Relaxed structures: Hf4InN3

In Hf4InN3, one N atom in 18 (site 2 of 2) was replaced by C, O or P. All runs used one cell of 48 atoms, in which the atoms and the lattice relaxed.

Hf4InN3 (P63/mmc), relaxed in r2SCAN+D3(BJ)-ATM:
{"group": "P6_3/mmc", "cell": {"a": 3.203, "c": 25.28}, "sites": [["Hf", "4e", 0, 0, 0.1531], ["Hf", "4f", "1/3", "2/3", 0.5534], ["In", "2d", "1/3", "2/3", 0.75], ["N", "2a", 0, 0, 0], ["N", "4f", "1/3", "2/3", 0.1021]]}

Hf4InN3 (P63/mmc), relaxed in HSE12s:
{"group": "P6_3/mmc", "cell": {"a": 3.206, "c": 25.349}, "sites": [["Hf", "4e", 0, 0, 0.1525], ["Hf", "4f", "1/3", "2/3", 0.5532], ["In", "2d", "1/3", "2/3", 0.75], ["N", "2a", 0, 0, 0], ["N", "4f", "1/3", "2/3", 0.1017]]}

Hf4InN3 (P63/mmc), relaxed in HSE06:
{"group": "P6_3/mmc", "cell": {"a": 3.208, "c": 25.358}, "sites": [["Hf", "4e", 0, 0, 0.1527], ["Hf", "4f", "1/3", "2/3", 0.5534], ["In", "2d", "1/3", "2/3", 0.75], ["N", "2a", 0, 0, 0], ["N", "4f", "1/3", "2/3", 0.1019]]}

C substituting for N (site 2 of 2) in Hf4InN3 (P63/mmc), 1 in 18, relaxed in r2SCAN:
{"group": "P31m", "cell": {"a": 5.565, "c": 25.372}, "sites": [["C", "1a", 0, 0, 0.3964], ["Hf", "1a", 0, 0, 0.5538], ["Hf", "1a", 0, 0, 0.9467], ["Hf", "2b", "1/3", "2/3", 0.5534], ["Hf", "2b", "1/3", "2/3", 0.9467], ["Hf", "3c", 0, 0.3333, 0.8472], ["Hf", "3c", 0, 0.3334, 0.6534], ["Hf", "3c", 0, 0.3334, 0.1526], ["Hf", "3c", 0, 0.3345, 0.3468], ["Hf", "3c", 0, 0.6666, 0.0533], ["Hf", "3c", 0, 0.6706, 0.4465], ["In", "1a", 0, 0, 0.7503], ["In", "2b", "1/3", "2/3", 0.7503], ["In", "3c", 0, 0.6676, 0.2496], ["N", "1a", 0, 0, 0.1018], ["N", "2b", "1/3", "2/3", 0.1018], ["N", "2b", "1/3", "2/3", 0.3977], ["N", "3c", 0, 0.333, 0.501], ["N", "3c", 0, 0.3334, 0.9999], ["N", "3c", 0, 0.6664, 0.602], ["N", "3c", 0, 0.6667, 0.8982]]}

C substituting for N (site 2 of 2) in Hf4InN3 (P63/mmc), 1 in 18, relaxed in PBEsol:
{"group": "P31m", "cell": {"a": 5.535, "c": 25.179}, "sites": [["C", "1a", 0, 0, 0.6041], ["Hf", "1a", 0, 0, 0.0532], ["Hf", "1a", 0, 0, 0.4463], ["Hf", "2b", "1/3", "2/3", 0.0532], ["Hf", "2b", "1/3", "2/3", 0.4467], ["Hf", "3c", 0, 0.3306, 0.5532], ["Hf", "3c", 0, 0.3334, 0.9469], ["Hf", "3c", 0, 0.6651, 0.6531], ["Hf", "3c", 0, 0.6666, 0.8477], ["Hf", "3c", 0, 0.6667, 0.1527], ["Hf", "3c", 0, 0.6667, 0.3467], ["In", "1a", 0, 0, 0.2497], ["In", "2b", "1/3", "2/3", 0.2497], ["In", "3c", 0, 0.3322, 0.7505], ["N", "1a", 0, 0, 0.8973], ["N", "2b", "1/3", "2/3", 0.6032], ["N", "2b", "1/3", "2/3", 0.8973], ["N", "3c", 0, 0.3333, 0.1028], ["N", "3c", 0, 0.3336, 0.3969], ["N", "3c", 0, 0.6667, 0.0001], ["N", "3c", 0, 0.6671, 0.4991]]}

C substituting for N (site 2 of 2) in Hf4InN3 (P63/mmc), 1 in 18, relaxed in r2SCAN+D3(BJ)-ATM:
{"group": "P31m", "cell": {"a": 5.553, "c": 25.31}, "sites": [["C", "1a", 0, 0, 0.3963], ["Hf", "1a", 0, 0, 0.5538], ["Hf", "1a", 0, 0, 0.9467], ["Hf", "2b", "1/3", "2/3", 0.5534], ["Hf", "2b", "1/3", "2/3", 0.9467], ["Hf", "3c", 0, 0.3295, 0.4465], ["Hf", "3c", 0, 0.3334, 0.0533], ["Hf", "3c", 0, 0.6655, 0.3467], ["Hf", "3c", 0, 0.6666, 0.1527], ["Hf", "3c", 0, 0.6667, 0.6535], ["Hf", "3c", 0, 0.6667, 0.847], ["In", "1a", 0, 0, 0.7503], ["In", "2b", "1/3", "2/3", 0.7503], ["In", "3c", 0, 0.3324, 0.2496], ["N", "1a", 0, 0, 0.1019], ["N", "2b", "1/3", "2/3", 0.102], ["N", "2b", "1/3", "2/3", 0.3976], ["N", "3c", 0, 0.3333, 0.8981], ["N", "3c", 0, 0.3336, 0.6021], ["N", "3c", 0, 0.6666, 0.9999], ["N", "3c", 0, 0.667, 0.501]]}

C substituting for N (site 2 of 2) in Hf4InN3 (P63/mmc), 1 in 18, relaxed in HSE12s:
{"group": "P31m", "cell": {"a": 5.559, "c": 25.374}, "sites": [["C", "1a", 0, 0, 0.6032], ["Hf", "1a", 0, 0, 0.0531], ["Hf", "1a", 0, 0, 0.4464], ["Hf", "2b", "1/3", "2/3", 0.0532], ["Hf", "2b", "1/3", "2/3", 0.4468], ["Hf", "3c", 0, 0.3297, 0.5533], ["Hf", "3c", 0, 0.3334, 0.9469], ["Hf", "3c", 0, 0.6656, 0.6527], ["Hf", "3c", 0, 0.6666, 0.8479], ["Hf", "3c", 0, 0.6667, 0.1524], ["Hf", "3c", 0, 0.6667, 0.3471], ["In", "1a", 0, 0, 0.2498], ["In", "2b", "1/3", "2/3", 0.2498], ["In", "3c", 0, 0.3324, 0.7504], ["N", "1a", 0, 0, 0.8985], ["N", "2b", "1/3", "2/3", 0.602], ["N", "2b", "1/3", "2/3", 0.8985], ["N", "3c", 0, 0.3333, 0.1015], ["N", "3c", 0, 0.3336, 0.3983], ["N", "3c", 0, 0.6666, 0.0001], ["N", "3c", 0, 0.6669, 0.499]]}

C substituting for N (site 2 of 2) in Hf4InN3 (P63/mmc), 1 in 18, relaxed in HSE06:
{"group": "P31m", "cell": {"a": 5.563, "c": 25.38}, "sites": [["C", "1a", 0, 0, 0.6034], ["Hf", "1a", 0, 0, 0.0533], ["Hf", "1a", 0, 0, 0.4462], ["Hf", "2b", "1/3", "2/3", 0.0533], ["Hf", "2b", "1/3", "2/3", 0.4467], ["Hf", "3c", 0, 0.3296, 0.5534], ["Hf", "3c", 0, 0.3334, 0.9468], ["Hf", "3c", 0, 0.6656, 0.6528], ["Hf", "3c", 0, 0.6666, 0.8477], ["Hf", "3c", 0, 0.6667, 0.347], ["Hf", "3c", 0, 0.6667, 0.1526], ["In", "1a", 0, 0, 0.2498], ["In", "2b", "1/3", "2/3", 0.2498], ["In", "3c", 0, 0.3324, 0.7504], ["N", "1a", 0, 0, 0.8983], ["N", "2b", "1/3", "2/3", 0.6022], ["N", "2b", "1/3", "2/3", 0.8982], ["N", "3c", 0, "1/3", 0.1018], ["N", "3c", 0, 0.3336, 0.3981], ["N", "3c", 0, 0.6666, 0.0001], ["N", "3c", 0, 0.667, 0.499]]}

O substituting for N (site 2 of 2) in Hf4InN3 (P63/mmc), 1 in 18, relaxed in r2SCAN:
{"group": "P31m", "cell": {"a": 5.565, "c": 25.319}, "sites": [["Hf", "1a", 0, 0, 0.5527], ["Hf", "1a", 0, 0, 0.9465], ["Hf", "2b", "1/3", "2/3", 0.5539], ["Hf", "2b", "1/3", "2/3", 0.9465], ["Hf", "3c", 0, 0.3331, 0.0532], ["Hf", "3c", 0, 0.3466, 0.4478], ["Hf", "3c", 0, 0.6605, 0.3465], ["Hf", "3c", 0, 0.6666, 0.8469], ["Hf", "3c", 0, 0.6667, 0.6528], ["Hf", "3c", 0, 0.667, 0.1527], ["In", "1a", 0, 0, 0.7498], ["In", "2b", "1/3", "2/3", 0.7498], ["In", "3c", 0, 0.3339, 0.2498], ["N", "1a", 0, 0, 0.1017], ["N", "2b", "1/3", "2/3", 0.1017], ["N", "2b", "1/3", "2/3", 0.3982], ["N", "3c", 0, 0.3324, 0.6024], ["N", "3c", 0, 0.3333, 0.8979], ["N", "3c", 0, 0.6666, 0.9998], ["N", "3c", 0, 0.6676, 0.4995], ["O", "1a", 0, 0, 0.4014]]}

O substituting for N (site 2 of 2) in Hf4InN3 (P63/mmc), 1 in 18, relaxed in PBEsol:
{"group": "P31m", "cell": {"a": 5.535, "c": 25.117}, "sites": [["Hf", "1a", 0, 0, 0.5527], ["Hf", "1a", 0, 0, 0.9467], ["Hf", "2b", "1/3", "2/3", 0.5537], ["Hf", "2b", "1/3", "2/3", 0.9467], ["Hf", "3c", 0, 0.3332, 0.0531], ["Hf", "3c", 0, 0.3454, 0.4477], ["Hf", "3c", 0, 0.6615, 0.3466], ["Hf", "3c", 0, 0.6666, 0.847], ["Hf", "3c", 0, 0.6666, 0.6527], ["Hf", "3c", 0, 0.6669, 0.1527], ["In", "1a", 0, 0, 0.7499], ["In", "2b", "1/3", "2/3", 0.7499], ["In", "3c", 0, 0.334, 0.2498], ["N", "1a", 0, 0, 0.1027], ["N", "2b", "1/3", "2/3", 0.1027], ["N", "2b", "1/3", "2/3", 0.3973], ["N", "3c", 0, 0.3325, 0.6033], ["N", "3c", 0, 0.3333, 0.897], ["N", "3c", 0, 0.6666, 0.9999], ["N", "3c", 0, 0.6676, 0.4995], ["O", "1a", 0, 0, 0.3997]]}

O substituting for N (site 2 of 2) in Hf4InN3 (P63/mmc), 1 in 18, relaxed in r2SCAN+D3(BJ)-ATM:
{"group": "P31m", "cell": {"a": 5.553, "c": 25.254}, "sites": [["Hf", "1a", 0, 0, 0.0535], ["Hf", "1a", 0, 0, 0.4472], ["Hf", "2b", "1/3", "2/3", 0.0536], ["Hf", "2b", "1/3", "2/3", 0.4461], ["Hf", "3c", 0, 0.333, 0.8471], ["Hf", "3c", 0, 0.3334, 0.3471], ["Hf", "3c", 0, 0.3334, 0.1533], ["Hf", "3c", 0, 0.3392, 0.6536], ["Hf", "3c", 0, 0.6536, 0.5523], ["Hf", "3c", 0, 0.6669, 0.9468], ["In", "1a", 0, 0, 0.2502], ["In", "2b", "1/3", "2/3", 0.2502], ["In", "3c", 0, 0.6661, 0.7502], ["N", "1a", 0, 0, 0.8982], ["N", "2b", "1/3", "2/3", 0.6019], ["N", "2b", "1/3", "2/3", 0.8982], ["N", "3c", 0, 0.3323, 0.5005], ["N", "3c", 0, 0.3334, 0.0002], ["N", "3c", 0, 0.6667, 0.1022], ["N", "3c", 0, 0.6676, 0.3975], ["O", "1a", 0, 0, 0.5988]]}

O substituting for N (site 2 of 2) in Hf4InN3 (P63/mmc), 1 in 18, relaxed in HSE12s:
{"group": "P31m", "cell": {"a": 5.558, "c": 25.323}, "sites": [["Hf", "1a", 0, 0, 0.5526], ["Hf", "1a", 0, 0, 0.9466], ["Hf", "2b", "1/3", "2/3", 0.5537], ["Hf", "2b", "1/3", "2/3", 0.9466], ["Hf", "3c", 0, 0.333, 0.1523], ["Hf", "3c", 0, 0.3334, 0.6523], ["Hf", "3c", 0, 0.3334, 0.8473], ["Hf", "3c", 0, 0.3399, 0.3471], ["Hf", "3c", 0, 0.6537, 0.4479], ["Hf", "3c", 0, 0.6669, 0.053], ["In", "1a", 0, 0, 0.7498], ["In", "2b", "1/3", "2/3", 0.7498], ["In", "3c", 0, 0.6661, 0.2498], ["N", "1a", 0, 0, 0.1014], ["N", "2b", "1/3", "2/3", 0.1014], ["N", "2b", "1/3", "2/3", 0.3986], ["N", "3c", 0, 0.3323, 0.4994], ["N", "3c", 0, 0.3334, 0.9998], ["N", "3c", 0, 0.6666, 0.8982], ["N", "3c", 0, 0.6675, 0.6021], ["O", "1a", 0, 0, 0.4017]]}

O substituting for N (site 2 of 2) in Hf4InN3 (P63/mmc), 1 in 18, relaxed in HSE06:
{"group": "P31m", "cell": {"a": 5.563, "c": 25.326}, "sites": [["Hf", "1a", 0, 0, 0.5527], ["Hf", "1a", 0, 0, 0.9465], ["Hf", "2b", "1/3", "2/3", 0.5539], ["Hf", "2b", "1/3", "2/3", 0.9465], ["Hf", "3c", 0, 0.3329, 0.1525], ["Hf", "3c", 0, 0.3334, 0.6525], ["Hf", "3c", 0, 0.3334, 0.8471], ["Hf", "3c", 0, 0.34, 0.3469], ["Hf", "3c", 0, 0.6533, 0.4478], ["Hf", "3c", 0, 0.6669, 0.0532], ["In", "1a", 0, 0, 0.7498], ["In", "2b", "1/3", "2/3", 0.7498], ["In", "3c", 0, 0.6661, 0.2498], ["N", "1a", 0, 0, 0.1016], ["N", "2b", "1/3", "2/3", 0.1016], ["N", "2b", "1/3", "2/3", 0.3983], ["N", "3c", 0, 0.3323, 0.4994], ["N", "3c", 0, 0.3334, 0.9998], ["N", "3c", 0, 0.6666, 0.8979], ["N", "3c", 0, 0.6676, 0.6023], ["O", "1a", 0, 0, 0.4014]]}

P substituting for N (site 2 of 2) in Hf4InN3 (P63/mmc), 1 in 18, relaxed in r2SCAN:
{"group": "P31m", "cell": {"a": 5.603, "c": 25.422}, "sites": [["Hf", "1a", 0, 0, 0.556], ["Hf", "1a", 0, 0, 0.9459], ["Hf", "2b", "1/3", "2/3", 0.5564], ["Hf", "2b", "1/3", "2/3", 0.946], ["Hf", "3c", 0, 0.3331, 0.6552], ["Hf", "3c", 0, 0.3333, 0.8475], ["Hf", "3c", 0, 0.3334, 0.15], ["Hf", "3c", 0, 0.364, 0.3438], ["Hf", "3c", 0, 0.6576, 0.4501], ["Hf", "3c", 0, 0.667, 0.0517], ["In", "1a", 0, 0, 0.7513], ["In", "2b", "1/3", "2/3", 0.7514], ["In", "3c", 0, 0.6716, 0.2464], ["N", "1a", 0, 0, 0.0999], ["N", "2b", "1/3", "2/3", 0.0999], ["N", "2b", "1/3", "2/3", 0.3994], ["N", "3c", 0, 0.3333, 0.9988], ["N", "3c", 0, 0.3346, 0.5038], ["N", "3c", 0, 0.6666, 0.8979], ["N", "3c", 0, 0.6669, 0.6045], ["P", "1a", 0, 0, 0.3915]]}

P substituting for N (site 2 of 2) in Hf4InN3 (P63/mmc), 1 in 18, relaxed in PBEsol:
{"group": "P31m", "cell": {"a": 5.574, "c": 25.218}, "sites": [["Hf", "1a", 0, 0, 0.0539], ["Hf", "1a", 0, 0, 0.4443], ["Hf", "2b", "1/3", "2/3", 0.0539], ["Hf", "2b", "1/3", "2/3", 0.4436], ["Hf", "3c", 0, 0.3329, 0.9485], ["Hf", "3c", 0, 0.3444, 0.5496], ["Hf", "3c", 0, 0.6349, 0.6562], ["Hf", "3c", 0, 0.6667, 0.8502], ["Hf", "3c", 0, 0.6667, 0.1523], ["Hf", "3c", 0, 0.6669, 0.3449], ["In", "1a", 0, 0, 0.2487], ["In", "2b", "1/3", "2/3", 0.2486], ["In", "3c", 0, 0.328, 0.7537], ["N", "1a", 0, 0, 0.8993], ["N", "2b", "1/3", "2/3", 0.6017], ["N", "2b", "1/3", "2/3", 0.8993], ["N", "3c", 0, 0.3332, 0.3944], ["N", "3c", 0, 0.3334, 0.1031], ["N", "3c", 0, 0.6664, 0.4962], ["N", "3c", 0, 0.6667, 0.0012], ["P", "1a", 0, 0, 0.6085]]}

P substituting for N (site 2 of 2) in Hf4InN3 (P63/mmc), 1 in 18, relaxed in r2SCAN+D3(BJ)-ATM:
{"group": "P31m", "cell": {"a": 5.591, "c": 25.358}, "sites": [["Hf", "1a", 0, 0, 0.556], ["Hf", "1a", 0, 0, 0.9459], ["Hf", "2b", "1/3", "2/3", 0.5564], ["Hf", "2b", "1/3", "2/3", 0.946], ["Hf", "3c", 0, 0.3331, 0.6553], ["Hf", "3c", 0, 0.3333, 0.8474], ["Hf", "3c", 0, 0.3334, 0.1502], ["Hf", "3c", 0, 0.3639, 0.3437], ["Hf", "3c", 0, 0.6577, 0.4501], ["Hf", "3c", 0, 0.667, 0.0517], ["In", "1a", 0, 0, 0.7513], ["In", "2b", "1/3", "2/3", 0.7514], ["In", "3c", 0, 0.6717, 0.2464], ["N", "1a", 0, 0, 0.1], ["N", "2b", "1/3", "2/3", 0.1], ["N", "2b", "1/3", "2/3", 0.3992], ["N", "3c", 0, 0.3333, 0.9988], ["N", "3c", 0, 0.3345, 0.5038], ["N", "3c", 0, 0.6666, 0.8977], ["N", "3c", 0, 0.6669, 0.6047], ["P", "1a", 0, 0, 0.3914]]}

P substituting for N (site 2 of 2) in Hf4InN3 (P63/mmc), 1 in 18, relaxed in HSE12s:
{"group": "P31m", "cell": {"a": 5.597, "c": 25.427}, "sites": [["Hf", "1a", 0, 0, 0.5558], ["Hf", "1a", 0, 0, 0.9461], ["Hf", "2b", "1/3", "2/3", 0.5563], ["Hf", "2b", "1/3", "2/3", 0.9462], ["Hf", "3c", 0, 0.3331, 0.6548], ["Hf", "3c", 0, 0.3333, 0.8481], ["Hf", "3c", 0, 0.3333, 0.1495], ["Hf", "3c", 0, 0.3636, 0.3442], ["Hf", "3c", 0, 0.6571, 0.4502], ["Hf", "3c", 0, 0.667, 0.0516], ["In", "1a", 0, 0, 0.7514], ["In", "2b", "1/3", "2/3", 0.7514], ["In", "3c", 0, 0.6715, 0.2464], ["N", "1a", 0, 0, 0.0996], ["N", "2b", "1/3", "2/3", 0.0996], ["N", "2b", "1/3", "2/3", 0.3995], ["N", "3c", 0, 0.3333, 0.9988], ["N", "3c", 0, 0.3347, 0.5038], ["N", "3c", 0, 0.6666, 0.8982], ["N", "3c", 0, 0.6669, 0.6042], ["P", "1a", 0, 0, 0.392]]}

P substituting for N (site 2 of 2) in Hf4InN3 (P63/mmc), 1 in 18, relaxed in HSE06:
{"group": "P31m", "cell": {"a": 5.602, "c": 25.43}, "sites": [["Hf", "1a", 0, 0, 0.054], ["Hf", "1a", 0, 0, 0.4441], ["Hf", "2b", "1/3", "2/3", 0.054], ["Hf", "2b", "1/3", "2/3", 0.4436], ["Hf", "3c", 0, 0.333, 0.9483], ["Hf", "3c", 0, 0.3429, 0.55], ["Hf", "3c", 0, 0.6363, 0.656], ["Hf", "3c", 0, 0.6667, 0.8503], ["Hf", "3c", 0, "2/3", 0.1521], ["Hf", "3c", 0, 0.6669, 0.345], ["In", "1a", 0, 0, 0.2486], ["In", "2b", "1/3", "2/3", 0.2486], ["In", "3c", 0, 0.3284, 0.7537], ["N", "1a", 0, 0, 0.9002], ["N", "2b", "1/3", "2/3", 0.6007], ["N", "2b", "1/3", "2/3", 0.9002], ["N", "3c", 0, 0.3331, 0.3956], ["N", "3c", 0, 0.3334, 0.102], ["N", "3c", 0, 0.6654, 0.4962], ["N", "3c", 0, 0.6667, 0.0012], ["P", "1a", 0, 0, 0.6082]]}
